Relaxed structures: Pm-3m ZrRh3(110) on Cmce Ga(001)

4 cells of ZrRh3(110) on 5 of Ga(001), with [001] along [310]; the film is strained by −0.4% and −2.5% in the plane and +1.4% along its normal. The learned potential PET-MAD placed the film on the substrate, for up to three pairs of terminations. DFT then relaxed up to 6 Å on each side of the interface, with the rest of the substrate held and the rest of the film rigid, and the same atoms of each slab alone.

The interface (60 Ga, 60 Rh and 20 Zr atoms), relaxed in r2SCAN+rVV10:
140
Lattice="0.1473 7.6897 0 -10.9055 3.8449 0 0 0 38.4" pbc="T T F"
Ga -4.482 1.877 6.681
Ga -0.09 1.877 6.681
Ga -8.775 4.545 6.657
Ga -4.383 4.545 6.657
Ga 0.008 4.545 6.657
Ga -6.604 5.722 6.681
Ga -2.212 5.722 6.681
Ga -6.506 8.39 6.657
Ga -2.114 8.39 6.657
Ga -8.726 9.567 6.681
Ga -5.542 3.369 8.678
Ga -1.15 3.369 8.678
Ga -7.664 7.214 8.678
Ga -3.272 7.214 8.678
Ga -9.786 11.059 8.678
Ga -1.123 0.728 9.214
Ga -7.637 4.573 9.214
Ga -3.245 4.573 9.214
Ga -9.759 8.418 9.214
Ga -5.367 8.418 9.214
Ga -4.274 2.522 10.857
Ga -10.788 6.367 10.857
Ga -6.396 6.367 10.857
Ga -2.005 6.367 10.857
Ga -8.519 10.212 10.857
Ga -2.241 1.323 11.576
Ga -8.755 5.168 11.576
Ga -4.364 5.168 11.576
Ga 0.028 5.168 11.576
Ga -6.486 9.013 11.576
Ga -5.498 3.245 13.062
Ga -1.107 3.245 13.062
Ga -7.62 7.09 13.062
Ga -3.229 7.09 13.062
Ga -9.742 10.935 13.062
Ga -5.239 8.315 13.796
Ga -9.6 8.374 13.839
Ga -1.125 0.486 13.859
Ga -7.499 4.433 14.006
Ga -3.182 4.395 13.957
Ga -9.877 5.807 14.46
Ga -4.709 2.571 15.406
Ga -2.207 6.415 15.374
Ga -6.29 6.582 15.406
Ga -8.812 10.31 15.532
Ga -1.572 2.36 15.723
Ga -0.399 4.668 15.709
Ga -4.301 5.043 16.397
Ga -6.87 8.897 16.47
Ga -3.199 8.473 16.622
Ga -10.364 4.681 16.706
Ga -7.598 4.803 16.673
Ga -10.705 10.136 17.752
Ga -5.362 2.935 17.901
Ga -10.722 7.056 17.92
Ga -5.237 6.9 17.973
Ga -2.536 2.987 18.242
Ga -2.441 6.645 18.211
Ga -7.954 6.907 18.189
Ga -8.214 2.93 18.328
Rh -1.168 0.946 18.595
Rh -3.934 4.859 18.942
Rh -6.686 4.872 19.074
Rh -9.39 5.045 19.061
Rh -3.778 8.712 19.101
Rh -6.553 8.762 19.08
Rh -1.177 4.835 19.287
Rh -9.3 8.699 19.25
Rh -2.547 2.91 20.69
Rh -8.051 2.993 20.735
Rh -7.944 6.812 20.701
Rh -2.467 6.845 20.679
Zr -10.641 10.724 20.691
Zr -5.29 2.978 20.756
Zr -10.723 6.764 20.794
Zr -5.227 6.797 20.783
Rh -3.854 4.883 22.031
Rh -6.561 8.749 22.049
Rh -1.246 1.04 22.091
Rh -9.355 4.892 22.075
Rh -6.635 4.888 22.06
Rh -1.131 4.902 22.051
Rh -9.307 8.745 22.058
Rh -3.811 8.733 22.052
Zr -8.038 2.962 23.509
Rh -5.29 2.971 23.471
Zr -2.549 2.979 23.496
Rh -10.705 6.821 23.483
Zr -7.955 6.828 23.482
Rh -5.211 6.811 23.47
Zr -2.476 6.802 23.49
Rh -10.636 10.662 23.457
Rh -1.209 1.047 24.865
Rh -9.37 4.892 24.865
Rh -6.625 4.892 24.865
Rh -3.88 4.892 24.865
Rh -1.135 4.892 24.865
Rh -9.296 8.737 24.865
Rh -6.551 8.737 24.865
Rh -3.807 8.737 24.865
Rh -8.034 2.97 26.27
Zr -5.289 2.97 26.27
Rh -2.545 2.97 26.27
Zr -10.705 6.815 26.27
Rh -7.961 6.815 26.27
Zr -5.216 6.815 26.27
Rh -2.471 6.815 26.27
Zr -10.632 10.66 26.27
Rh -1.205 1.045 27.661
Rh -9.373 4.893 27.661
Rh -6.621 4.89 27.661
Rh -3.883 4.893 27.661
Rh -1.132 4.89 27.661
Rh -9.299 8.738 27.661
Rh -6.548 8.735 27.661
Rh -3.81 8.738 27.661
Zr -8.034 2.97 29.052
Rh -5.288 2.969 29.088
Zr -2.545 2.97 29.052
Rh -10.704 6.813 29.088
Zr -7.961 6.815 29.052
Rh -5.214 6.813 29.088
Zr -2.471 6.815 29.052
Rh -10.63 10.658 29.088
Rh -1.21 1.049 30.498
Rh -9.367 4.888 30.499
Rh -6.626 4.894 30.498
Rh -3.878 4.888 30.499
Rh -1.136 4.894 30.498
Rh -9.294 8.733 30.499
Rh -6.552 8.738 30.498
Rh -3.804 8.733 30.499
Zr -5.286 2.969 31.714
Zr -10.702 6.814 31.714
Zr -5.212 6.814 31.714
Zr -10.628 10.659 31.714
Rh -8.032 2.968 31.787
Rh -2.543 2.968 31.787
Rh -7.958 6.813 31.787
Rh -2.469 6.813 31.787

The strained slab of Pm-3m ZrRh3(110) alone (60 Rh and 20 Zr atoms), relaxed in r2SCAN+rVV10:
80
Lattice="0.1473 7.6897 0 -10.9055 3.8449 0 0 0 25.6" pbc="T T F"
Rh -1.177 1.103 6.607
Rh -6.593 4.948 6.607
Rh -1.103 4.948 6.607
Rh -9.316 4.961 6.608
Rh -3.826 4.961 6.608
Rh -9.242 8.806 6.608
Rh -6.519 8.793 6.607
Rh -3.752 8.806 6.608
Rh -7.991 3.032 7.875
Zr -5.247 3.032 7.87
Rh -2.502 3.032 7.875
Zr -10.663 6.877 7.87
Rh -7.918 6.877 7.875
Zr -5.173 6.877 7.87
Rh -2.428 6.877 7.875
Zr -10.589 10.722 7.87
Rh -1.156 1.113 9.28
Rh -9.337 4.952 9.28
Rh -6.572 4.958 9.28
Rh -3.848 4.952 9.28
Rh -1.082 4.958 9.28
Rh -9.264 8.797 9.28
Rh -6.498 8.803 9.28
Rh -3.774 8.797 9.28
Zr -7.991 3.033 10.686
Rh -5.247 3.032 10.672
Zr -2.502 3.033 10.686
Rh -10.662 6.877 10.672
Zr -7.918 6.877 10.686
Rh -5.173 6.877 10.672
Zr -2.428 6.877 10.686
Rh -10.589 10.722 10.672
Rh -1.167 1.11 12.066
Rh -9.327 4.955 12.066
Rh -6.583 4.955 12.066
Rh -3.838 4.955 12.066
Rh -1.093 4.955 12.066
Rh -9.254 8.8 12.066
Rh -6.509 8.8 12.066
Rh -3.764 8.8 12.066
Rh -7.992 3.033 13.472
Zr -5.247 3.033 13.472
Rh -2.502 3.033 13.472
Zr -10.663 6.877 13.472
Rh -7.918 6.877 13.472
Zr -5.173 6.877 13.472
Rh -2.429 6.877 13.472
Zr -10.589 10.722 13.472
Rh -1.163 1.108 14.863
Rh -9.331 4.956 14.863
Rh -6.579 4.953 14.863
Rh -3.841 4.956 14.863
Rh -1.089 4.953 14.863
Rh -9.257 8.801 14.863
Rh -6.505 8.798 14.863
Rh -3.767 8.801 14.863
Zr -7.992 3.033 16.254
Rh -5.246 3.031 16.29
Zr -2.502 3.033 16.254
Rh -10.662 6.876 16.29
Zr -7.918 6.878 16.254
Rh -5.172 6.876 16.29
Zr -2.429 6.878 16.254
Rh -10.588 10.721 16.29
Rh -1.167 1.111 17.7
Rh -9.325 4.951 17.701
Rh -6.583 4.956 17.7
Rh -3.835 4.951 17.701
Rh -1.094 4.956 17.7
Rh -9.251 8.796 17.701
Rh -6.51 8.801 17.7
Rh -3.762 8.796 17.701
Zr -5.244 3.032 18.916
Zr -10.66 6.877 18.916
Zr -5.17 6.877 18.916
Zr -10.586 10.722 18.916
Rh -7.99 3.031 18.988
Rh -2.5 3.031 18.988
Rh -7.916 6.875 18.988
Rh -2.427 6.875 18.988

The interface (60 Ga, 60 Rh and 20 Zr atoms), relaxed in r2SCAN+rVV10:
140
Lattice="0.1473 7.6897 0 -10.9055 3.8449 0 0 0 40.32" pbc="T T F"
Ga -4.482 1.877 7.339
Ga -0.09 1.877 7.339
Ga -8.775 4.545 7.314
Ga -4.383 4.545 7.314
Ga 0.008 4.545 7.314
Ga -6.604 5.722 7.339
Ga -2.212 5.722 7.339
Ga -6.506 8.39 7.314
Ga -2.114 8.39 7.314
Ga -8.726 9.567 7.339
Ga -5.542 3.369 9.335
Ga -1.15 3.369 9.335
Ga -7.664 7.214 9.335
Ga -3.272 7.214 9.335
Ga -9.786 11.059 9.335
Ga -1.123 0.728 9.871
Ga -7.637 4.573 9.871
Ga -3.245 4.573 9.871
Ga -9.759 8.418 9.871
Ga -5.367 8.418 9.871
Ga -4.274 2.522 11.515
Ga -10.788 6.367 11.515
Ga -6.396 6.367 11.515
Ga -2.005 6.367 11.515
Ga -8.519 10.212 11.515
Ga -2.241 1.323 12.233
Ga -8.755 5.168 12.233
Ga -4.364 5.168 12.233
Ga 0.028 5.168 12.233
Ga -6.486 9.013 12.233
Ga -5.498 3.245 13.72
Ga -1.107 3.245 13.72
Ga -7.62 7.09 13.72
Ga -3.229 7.09 13.72
Ga -9.742 10.935 13.72
Ga -7.411 4.548 14.418
Ga -9.68 8.184 14.391
Ga -3.144 4.422 14.54
Ga -1.085 0.447 14.562
Ga -5.239 8.363 14.602
Ga -8.385 10.032 15.745
Ga -0.037 2.425 16.049
Ga -6.409 6.403 16.138
Ga -2.422 6.383 16.103
Ga -4.404 2.804 16.155
Ga -0.209 5.23 16.291
Ga -8.862 4.967 16.436
Ga -2.379 1.324 16.777
Ga -6.471 9.047 17.012
Ga -4.36 6.244 17.731
Ga -9.736 10.468 17.847
Ga -8.378 7.141 17.881
Ga -0.525 3.728 18.283
Ga -5.413 3.727 18.392
Ga -0.268 1.022 18.718
Ga -7.951 4.619 18.784
Ga -5.266 8.566 19.235
Ga -2.98 4.545 19.28
Ga -2.755 8.559 19.268
Ga -9.359 8.686 19.898
Rh -9.554 6.309 20.097
Rh -4.024 6.585 20.246
Rh -9.466 11.032 20.176
Rh -4.163 2.735 20.444
Zr -6.935 2.786 20.724
Zr -1.206 6.547 20.678
Zr -6.763 6.558 20.694
Zr -1.367 2.776 20.786
Rh -5.431 4.692 21.899
Rh -2.727 4.714 21.909
Rh -5.388 8.503 21.886
Rh -2.643 8.487 21.894
Rh -0.035 0.851 21.979
Rh -8.203 4.738 21.954
Rh 0.076 4.665 21.972
Rh -8.111 8.503 22.002
Rh -1.285 6.594 23.341
Zr -4.126 2.748 23.359
Rh -6.868 2.751 23.363
Rh -1.393 2.761 23.399
Zr -9.543 6.591 23.42
Rh -6.79 6.613 23.369
Zr -4.047 6.614 23.372
Zr -9.455 10.465 23.391
Rh -0.039 0.831 24.777
Rh -8.198 4.678 24.77
Rh -5.45 4.682 24.759
Rh -2.719 4.686 24.769
Rh 0.029 4.683 24.786
Rh -8.123 8.523 24.794
Rh -5.377 8.527 24.771
Rh -2.643 8.516 24.76
Zr -6.862 2.758 26.167
Rh -4.117 2.758 26.167
Zr -1.373 2.758 26.167
Rh -9.533 6.603 26.167
Zr -6.788 6.603 26.167
Rh -4.044 6.603 26.167
Zr -1.299 6.603 26.167
Rh -9.46 10.448 26.167
Rh -0.037 0.835 27.572
Rh -8.198 4.68 27.572
Rh -5.453 4.68 27.572
Rh -2.708 4.68 27.572
Rh 0.037 4.68 27.572
Rh -8.124 8.525 27.572
Rh -5.379 8.525 27.572
Rh -2.634 8.525 27.572
Rh -6.861 2.757 28.956
Zr -4.117 2.759 28.96
Rh -1.372 2.757 28.956
Zr -9.533 6.604 28.96
Rh -6.787 6.602 28.956
Zr -4.043 6.604 28.96
Rh -1.298 6.602 28.956
Zr -9.459 10.449 28.96
Rh -0.043 0.834 30.351
Rh -8.187 4.682 30.351
Rh -5.458 4.679 30.351
Rh -2.698 4.682 30.351
Rh 0.031 4.679 30.351
Rh -8.114 8.527 30.351
Rh -5.385 8.524 30.351
Rh -2.624 8.527 30.351
Rh -4.115 2.756 31.737
Rh -9.531 6.601 31.737
Rh -4.041 6.601 31.737
Rh -9.457 10.446 31.737
Zr -6.861 2.758 31.774
Zr -1.371 2.758 31.774
Zr -6.787 6.603 31.774
Zr -1.297 6.603 31.774
Rh 0.001 0.838 33.026
Rh -8.224 4.675 33.027
Rh -5.415 4.683 33.026
Rh -2.735 4.675 33.027
Rh 0.075 4.682 33.026
Rh -8.151 8.519 33.027
Rh -5.341 8.527 33.026
Rh -2.661 8.519 33.027

The strained slab of Pm-3m ZrRh3(110) alone (60 Rh and 20 Zr atoms), relaxed in r2SCAN+rVV10:
80
Lattice="0.1473 7.6897 0 -10.9055 3.8449 0 0 0 25.6" pbc="T T F"
Rh -4.102 2.74 6.61
Rh -9.518 6.585 6.61
Rh -4.029 6.585 6.61
Rh -9.444 10.43 6.61
Zr -6.847 2.74 6.684
Zr -1.357 2.74 6.684
Zr -6.773 6.585 6.684
Zr -1.284 6.585 6.684
Rh -0.013 0.816 7.871
Rh -8.191 4.665 7.871
Rh -5.429 4.66 7.871
Rh -2.702 4.665 7.871
Rh 0.06 4.66 7.871
Rh -8.118 8.509 7.871
Rh -5.356 8.505 7.871
Rh -2.628 8.509 7.871
Rh -6.847 2.74 9.305
Rh -1.358 2.74 9.305
Rh -6.774 6.585 9.305
Rh -1.284 6.585 9.305
Zr -4.103 2.74 9.365
Zr -9.518 6.585 9.365
Zr -4.029 6.585 9.365
Zr -9.445 10.43 9.365
Rh -0.031 0.817 10.744
Rh -8.174 4.663 10.744
Rh -5.447 4.662 10.744
Rh -2.685 4.663 10.744
Rh 0.043 4.662 10.744
Rh -8.1 8.508 10.744
Rh -5.373 8.507 10.744
Rh -2.611 8.508 10.744
Zr -6.848 2.74 12.129
Rh -4.103 2.74 12.129
Zr -1.358 2.74 12.129
Rh -9.519 6.585 12.129
Zr -6.774 6.585 12.129
Rh -4.029 6.585 12.129
Zr -1.284 6.585 12.129
Rh -9.445 10.43 12.129
Rh -0.022 0.818 13.535
Rh -8.183 4.662 13.535
Rh -5.438 4.662 13.535
Rh -2.694 4.662 13.535
Rh 0.051 4.662 13.535
Rh -8.109 8.507 13.535
Rh -5.365 8.507 13.535
Rh -2.62 8.507 13.535
Rh -6.846 2.739 14.918
Zr -4.102 2.741 14.923
Rh -1.357 2.739 14.918
Zr -9.518 6.586 14.923
Rh -6.773 6.584 14.918
Zr -4.029 6.586 14.923
Rh -1.283 6.584 14.918
Zr -9.445 10.431 14.923
Rh -0.028 0.817 16.313
Rh -8.173 4.664 16.314
Rh -5.444 4.662 16.313
Rh -2.683 4.664 16.314
Rh 0.046 4.661 16.313
Rh -8.099 8.509 16.314
Rh -5.37 8.506 16.313
Rh -2.609 8.509 16.314
Zr -6.846 2.74 17.737
Rh -4.101 2.739 17.699
Zr -1.356 2.74 17.737
Rh -9.516 6.583 17.699
Zr -6.772 6.585 17.737
Rh -4.027 6.583 17.699
Zr -1.283 6.585 17.737
Rh -9.443 10.428 17.699
Rh 0.015 0.82 18.988
Rh -8.21 4.657 18.989
Rh -5.4 4.665 18.988
Rh -2.72 4.657 18.989
Rh 0.089 4.665 18.988
Rh -8.136 8.502 18.989
Rh -5.327 8.51 18.988
Rh -2.646 8.502 18.989
